Relaxed surfaces of YRuMg3 (Pnma)

Miller indices refer to the conventional cell with roughly a = 9.1 Å, b = 4.0 Å, c = 12.0 Å. A slab's termination, or an adsorbate's site, needn't be the most stable one. Unless it was free, the lattice is the bulk crystal's, which may come from another functional.

A (101) slab (24 Mg, 8 Ru and 8 Y atoms), relaxed in RPBE:
40
Lattice="4.1571 0 0 0 15.1671 0 0 0 29.308" pbc="T T F"
Mg 3.118 3.307 7.524
Mg 3.118 11.693 8.456
Y 3.118 0.314 8.697
Ru 1.039 2.187 8.902
Y 3.118 7.615 8.904
Mg 1.039 4.881 9.448
Mg 1.039 10.033 10.084
Mg 1.039 13.141 10.26
Mg 3.118 2.863 10.652
Ru 1.039 7.306 10.679
Ru 3.118 11.632 11.18
Mg 1.039 0.958 11.346
Mg 3.118 5.836 11.723
Mg 3.118 8.927 11.818
Mg 3.118 14.039 12.472
Ru 3.118 1.618 13.144
Y 1.039 11.36 13.141
Y 1.039 3.531 13.373
Mg 1.039 7.296 13.52
Mg 1.039 0.266 14.315
Mg 3.118 9.21 14.992
Mg 3.118 2.18 15.788
Y 3.118 5.945 15.935
Ru 1.039 7.858 16.164
Y 3.118 13.282 16.167
Mg 1.039 10.604 16.836
Mg 1.039 0.549 17.49
Mg 1.039 3.64 17.585
Mg 3.118 8.518 17.962
Ru 1.039 13.01 18.128
Ru 3.118 2.169 18.629
Mg 1.039 6.613 18.656
Mg 3.118 11.501 19.048
Mg 3.118 14.61 19.224
Mg 3.118 4.595 19.86
Y 1.039 1.861 20.404
Ru 3.118 7.289 20.405
Y 1.039 9.162 20.611
Mg 1.039 12.949 20.852
Mg 1.039 6.169 21.784

A (101) slab with Cl added as an adsorbate (1 Cl, 48 Mg, 16 Ru and 16 Y atoms), relaxed in RPBE with the first 40 atoms held:
81
Lattice="8.3143 0 0 0 15.1671 0 0 0 29.308" pbc="T T F"
Mg 3.118 3.307 6.274
Mg 7.275 3.307 6.274
Mg 3.118 11.693 7.206
Mg 7.275 11.693 7.206
Y 3.118 0.314 7.447
Y 7.275 0.314 7.447
Ru 1.039 2.187 7.652
Ru 5.196 2.187 7.652
Y 3.118 7.615 7.654
Y 7.275 7.615 7.654
Mg 1.039 4.881 8.198
Mg 5.196 4.881 8.198
Mg 1.039 10.033 8.834
Mg 5.196 10.033 8.834
Mg 1.039 13.141 9.01
Mg 5.196 13.141 9.01
Mg 3.118 2.863 9.402
Mg 7.275 2.863 9.402
Ru 1.039 7.306 9.429
Ru 5.196 7.306 9.429
Ru 3.118 11.632 9.93
Ru 7.275 11.632 9.93
Mg 1.039 0.958 10.096
Mg 5.196 0.958 10.096
Mg 3.118 5.836 10.473
Mg 7.275 5.836 10.473
Mg 3.118 8.927 10.568
Mg 7.275 8.927 10.568
Mg 3.118 14.039 11.222
Mg 7.275 14.039 11.222
Ru 3.118 1.618 11.894
Ru 7.275 1.618 11.894
Y 1.039 11.36 11.891
Y 5.196 11.36 11.891
Y 1.039 3.531 12.123
Y 5.196 3.531 12.123
Mg 1.039 7.296 12.27
Mg 5.196 7.296 12.27
Mg 1.039 0.266 13.065
Mg 5.196 0.266 13.065
Mg 3.119 9.201 13.74
Mg 7.273 9.201 13.74
Mg 3.119 2.17 14.542
Mg 7.274 2.17 14.542
Y 3.115 5.933 14.686
Y 7.278 5.933 14.686
Ru 5.196 7.84 14.915
Ru 1.039 7.857 14.913
Y 3.141 13.278 14.917
Y 7.251 13.278 14.917
Mg 1.039 10.601 15.581
Mg 5.196 10.588 15.553
Mg 1.039 0.526 16.232
Mg 5.196 0.532 16.251
Mg 1.039 3.625 16.338
Mg 5.196 3.618 16.335
Mg 3.116 8.51 16.718
Mg 7.277 8.51 16.718
Ru 1.039 12.974 16.919
Ru 5.196 12.998 16.864
Ru 3.114 2.144 17.378
Ru 7.279 2.144 17.378
Mg 1.039 6.624 17.419
Mg 5.196 6.593 17.399
Mg 3.136 11.485 17.75
Mg 7.257 11.485 17.75
Mg 3.092 14.586 17.985
Mg 7.3 14.586 17.985
Mg 3.119 4.574 18.606
Mg 7.273 4.574 18.606
Ru 3.132 7.267 19.15
Ru 7.261 7.267 19.15
Y 1.039 1.849 19.156
Y 5.196 1.836 19.156
Y 5.196 9.131 19.356
Y 1.039 9.2 19.444
Mg 5.196 12.998 19.572
Mg 1.039 12.913 19.651
Mg 1.039 6.143 20.51
Mg 5.196 6.141 20.527
Cl 1.039 11.171 21.383

A (101) slab with Cl added as an adsorbate (1 Cl, 48 Mg, 16 Ru and 16 Y atoms), relaxed in RPBE with the first 40 atoms held:
81
Lattice="8.3143 0 0 0 15.1671 0 0 0 29.308" pbc="T T F"
Mg 3.118 3.307 6.274
Mg 7.275 3.307 6.274
Mg 3.118 11.693 7.206
Mg 7.275 11.693 7.206
Y 3.118 0.314 7.447
Y 7.275 0.314 7.447
Ru 1.039 2.187 7.652
Ru 5.196 2.187 7.652
Y 3.118 7.615 7.654
Y 7.275 7.615 7.654
Mg 1.039 4.881 8.198
Mg 5.196 4.881 8.198
Mg 1.039 10.033 8.834
Mg 5.196 10.033 8.834
Mg 1.039 13.141 9.01
Mg 5.196 13.141 9.01
Mg 3.118 2.863 9.402
Mg 7.275 2.863 9.402
Ru 1.039 7.306 9.429
Ru 5.196 7.306 9.429
Ru 3.118 11.632 9.93
Ru 7.275 11.632 9.93
Mg 1.039 0.958 10.096
Mg 5.196 0.958 10.096
Mg 3.118 5.836 10.473
Mg 7.275 5.836 10.473
Mg 3.118 8.927 10.568
Mg 7.275 8.927 10.568
Mg 3.118 14.039 11.222
Mg 7.275 14.039 11.222
Ru 3.118 1.618 11.894
Ru 7.275 1.618 11.894
Y 1.039 11.36 11.891
Y 5.196 11.36 11.891
Y 1.039 3.531 12.123
Y 5.196 3.531 12.123
Mg 1.039 7.296 12.27
Mg 5.196 7.296 12.27
Mg 1.039 0.266 13.065
Mg 5.196 0.266 13.065
Mg 3.118 9.211 13.739
Mg 7.275 9.214 13.735
Mg 3.118 2.171 14.532
Mg 7.275 2.166 14.554
Y 3.118 5.933 14.701
Y 7.275 5.949 14.664
Ru 1.035 7.862 14.906
Ru 5.201 7.862 14.906
Y 3.118 13.288 14.92
Y 7.275 13.298 14.941
Mg 1.032 10.607 15.584
Mg 5.204 10.607 15.584
Mg 1.001 0.552 16.282
Mg 5.235 0.552 16.282
Mg 0.985 3.618 16.37
Mg 5.251 3.618 16.37
Mg 3.118 8.506 16.698
Mg 7.275 8.525 16.709
Ru 1.027 13.008 16.899
Ru 5.209 13.008 16.899
Ru 3.118 2.16 17.316
Ru 7.275 2.134 17.432
Mg 1.007 6.608 17.39
Mg 5.228 6.608 17.39
Mg 3.118 11.47 17.76
Mg 7.275 11.482 17.805
Mg 3.118 14.573 17.912
Mg 7.275 14.616 18.082
Mg 3.118 4.627 18.481
Mg 7.275 4.537 18.692
Ru 3.118 7.276 19.12
Ru 7.275 7.267 19.158
Y 1.21 1.862 19.26
Y 5.026 1.862 19.26
Y 1.039 9.146 19.357
Y 5.197 9.146 19.357
Mg 1.078 12.825 19.605
Mg 5.158 12.825 19.605
Mg 1.071 6.149 20.515
Mg 5.165 6.149 20.515
Cl 3.118 1.617 21.278

A (101) slab with OH added as an adsorbate (1 H, 48 Mg, 1 O, 16 Ru and 16 Y atoms), relaxed in RPBE with the first 40 atoms held:
82
Lattice="8.3143 0 0 0 15.1671 0 0 0 29.308" pbc="T T F"
Mg 3.118 3.307 6.274
Mg 7.275 3.307 6.274
Mg 3.118 11.693 7.206
Mg 7.275 11.693 7.206
Y 3.118 0.314 7.447
Y 7.275 0.314 7.447
Ru 1.039 2.187 7.652
Ru 5.196 2.187 7.652
Y 3.118 7.615 7.654
Y 7.275 7.615 7.654
Mg 1.039 4.881 8.198
Mg 5.196 4.881 8.198
Mg 1.039 10.033 8.834
Mg 5.196 10.033 8.834
Mg 1.039 13.141 9.01
Mg 5.196 13.141 9.01
Mg 3.118 2.863 9.402
Mg 7.275 2.863 9.402
Ru 1.039 7.306 9.429
Ru 5.196 7.306 9.429
Ru 3.118 11.632 9.93
Ru 7.275 11.632 9.93
Mg 1.039 0.958 10.096
Mg 5.196 0.958 10.096
Mg 3.118 5.836 10.473
Mg 7.275 5.836 10.473
Mg 3.118 8.927 10.568
Mg 7.275 8.927 10.568
Mg 3.118 14.039 11.222
Mg 7.275 14.039 11.222
Ru 3.118 1.618 11.894
Ru 7.275 1.618 11.894
Y 1.039 11.36 11.891
Y 5.196 11.36 11.891
Y 1.039 3.531 12.123
Y 5.196 3.531 12.123
Mg 1.039 7.296 12.27
Mg 5.196 7.296 12.27
Mg 1.039 0.266 13.065
Mg 5.196 0.266 13.065
Mg 3.117 9.196 13.735
Mg 7.276 9.196 13.736
Mg 3.118 2.172 14.546
Mg 7.275 2.172 14.546
Y 3.115 5.933 14.689
Y 7.279 5.933 14.688
Ru 5.197 7.842 14.913
Ru 1.04 7.857 14.915
Y 3.132 13.297 14.909
Y 7.261 13.296 14.909
Mg 5.196 10.602 15.521
Mg 1.039 10.604 15.573
Mg 1.039 0.535 16.242
Mg 5.197 0.542 16.263
Mg 1.04 3.632 16.346
Mg 5.197 3.624 16.345
Mg 3.121 8.512 16.71
Mg 7.272 8.514 16.711
Ru 5.197 13.016 16.841
Ru 1.039 12.97 16.915
Ru 3.112 2.152 17.391
Ru 7.281 2.152 17.391
Mg 1.04 6.637 17.425
Mg 5.198 6.598 17.405
Mg 3.158 11.492 17.706
Mg 7.233 11.492 17.706
Mg 3.08 14.583 17.998
Mg 7.312 14.583 17.999
Mg 3.115 4.589 18.618
Mg 7.281 4.59 18.619
Y 5.197 1.844 19.164
Y 1.039 1.862 19.168
Ru 3.136 7.287 19.153
Ru 7.262 7.291 19.156
Y 5.193 9.145 19.341
Y 1.036 9.274 19.409
Mg 5.195 12.98 19.564
Mg 1.037 12.787 19.654
Mg 1.041 6.202 20.521
Mg 5.198 6.163 20.523
O 1.017 11.118 20.767
H 0.918 11.102 21.73
